Relaxed surfaces of CaNi2 (Fd-3m)

Miller indices refer to the conventional cell with roughly a = 7.1 Å. A slab's termination, or an adsorbate's site, needn't be the most stable one. Unless it was free, the lattice is the bulk crystal's, which may come from another functional.

A (111) slab with Ca2 beyond the crystal's formula (Ca14Ni24, net moment 4.8 μB), relaxed in r2SCAN:
38
Lattice="5.0345 0 0 0 8.7199 0 0 0 27.3518" pbc="T T F"
Ca 3.776 5.444 6.897
Ca 3.776 0.004 7.73
Ni 1.259 6.606 7.776
Ca 1.259 3.319 7.967
Ni 2.547 5.744 9.505
Ni 5.005 5.744 9.505
Ni 1.259 8.166 9.492
Ni 3.776 3.618 9.568
Ni 0.001 1.512 9.726
Ni 2.516 1.512 9.726
Ca 3.776 7.971 10.952
Ca 1.259 3.66 11.128
Ni 3.776 5.084 11.614
Ni 1.259 0.733 11.686
Ca 1.259 6.572 12.047
Ca 3.776 2.17 12.218
Ni 3.776 6.546 13.607
Ni 0 0 13.676
Ni 2.517 0 13.676
Ni 1.259 2.174 13.745
Ni 0 4.36 13.676
Ni 2.517 4.36 13.676
Ca 1.259 6.55 15.134
Ca 3.776 2.148 15.305
Ni 1.259 3.636 15.738
Ni 3.776 7.987 15.666
Ca 3.776 5.06 16.224
Ca 1.259 0.749 16.4
Ni 2.519 7.208 17.626
Ni 5.033 7.208 17.626
Ni 0.03 2.976 17.847
Ni 2.487 2.976 17.847
Ni 1.259 5.102 17.784
Ni 3.776 0.554 17.86
Ca 3.776 5.401 19.385
Ni 3.776 2.114 19.575
Ca 1.259 8.716 19.622
Ca 1.259 3.276 20.455

A (111) slab with Ca2Ni beyond the crystal's formula (Ca6Ni9, net moment 1.5 μB), relaxed in r2SCAN:
15
Lattice="5.0345 0 0 -2.5172 4.36 0 0 0 24.2689" pbc="T T F"
Ca 3.776 0.727 7.087
Ni 1.259 2.18 8.211
Ca -1.259 3.633 8.583
Ni -0.029 1.437 10.062
Ni 2.546 1.437 10.062
Ni 1.259 3.667 10.062
Ca -1.259 3.633 11.651
Ni 3.776 0.727 12.134
Ca 1.259 2.18 12.618
Ni 2.546 0.017 14.207
Ni 5.006 0.017 14.207
Ni 3.776 2.147 14.207
Ca 1.259 2.18 15.686
Ni -1.259 3.633 16.058
Ca 3.776 0.727 17.182

A (111) slab with Ca6 beyond the crystal's formula (Ca16Ni20, net moment 1.2 μB), relaxed in r2SCAN:
36
Lattice="5.0345 0 0 0 8.7199 0 0 0 28.3795" pbc="T T F"
Ca 0.581 0.179 7.25
Ca 3.233 6.521 8.075
Ca 0.748 3.964 8.241
Ca 2.958 1.505 9.11
Ni 0.389 1.47 9.997
Ni 1.18 7.949 9.988
Ni 3.802 3.895 10.115
Ni 5.024 5.888 10.151
Ni 2.387 5.79 10.294
Ca 3.746 7.98 11.461
Ca 1.254 3.638 11.573
Ni 1.23 0.682 12.123
Ni 3.773 5.111 12.215
Ca 3.794 2.178 12.596
Ca 1.231 6.566 12.727
Ni 1.271 2.156 14.149
Ni 0 0 14.19
Ni 2.517 0 14.19
Ni 0 4.36 14.19
Ni 2.517 4.36 14.19
Ni 3.763 6.564 14.231
Ca 3.803 2.154 15.652
Ca 1.241 6.542 15.784
Ni 1.261 3.609 16.164
Ni 3.805 8.038 16.256
Ca 3.781 5.082 16.807
Ca 1.289 0.74 16.919
Ni 2.648 2.93 18.085
Ni 0.011 2.832 18.228
Ni 1.233 4.825 18.264
Ni 3.854 0.771 18.391
Ni 4.645 7.25 18.383
Ca 2.076 7.215 19.269
Ca 4.286 4.756 20.139
Ca 1.802 2.199 20.305
Ca 4.453 8.541 21.13

A (111) slab with CaNi beyond the crystal's formula (Ca6Ni11, net moment 2.4 μB), relaxed in r2SCAN:
17
Lattice="5.0345 0 0 -2.5172 4.36 0 0 0 26.3242" pbc="T T F"
Ca 3.776 0.727 7.416
Ni 1.259 0.734 9.076
Ni 0.006 2.903 9.076
Ni 2.511 2.903 9.076
Ca 3.776 0.727 10.573
Ni 1.259 2.18 11.107
Ca -1.259 3.633 11.621
Ni 0 1.453 13.162
Ni 2.517 1.453 13.162
Ni 1.259 3.633 13.162
Ca -1.259 3.633 14.703
Ni 3.776 0.727 15.217
Ca 1.259 2.18 15.751
Ni 2.523 0.003 17.248
Ni 5.028 0.003 17.248
Ni 3.776 2.173 17.248
Ca 1.259 2.18 18.909
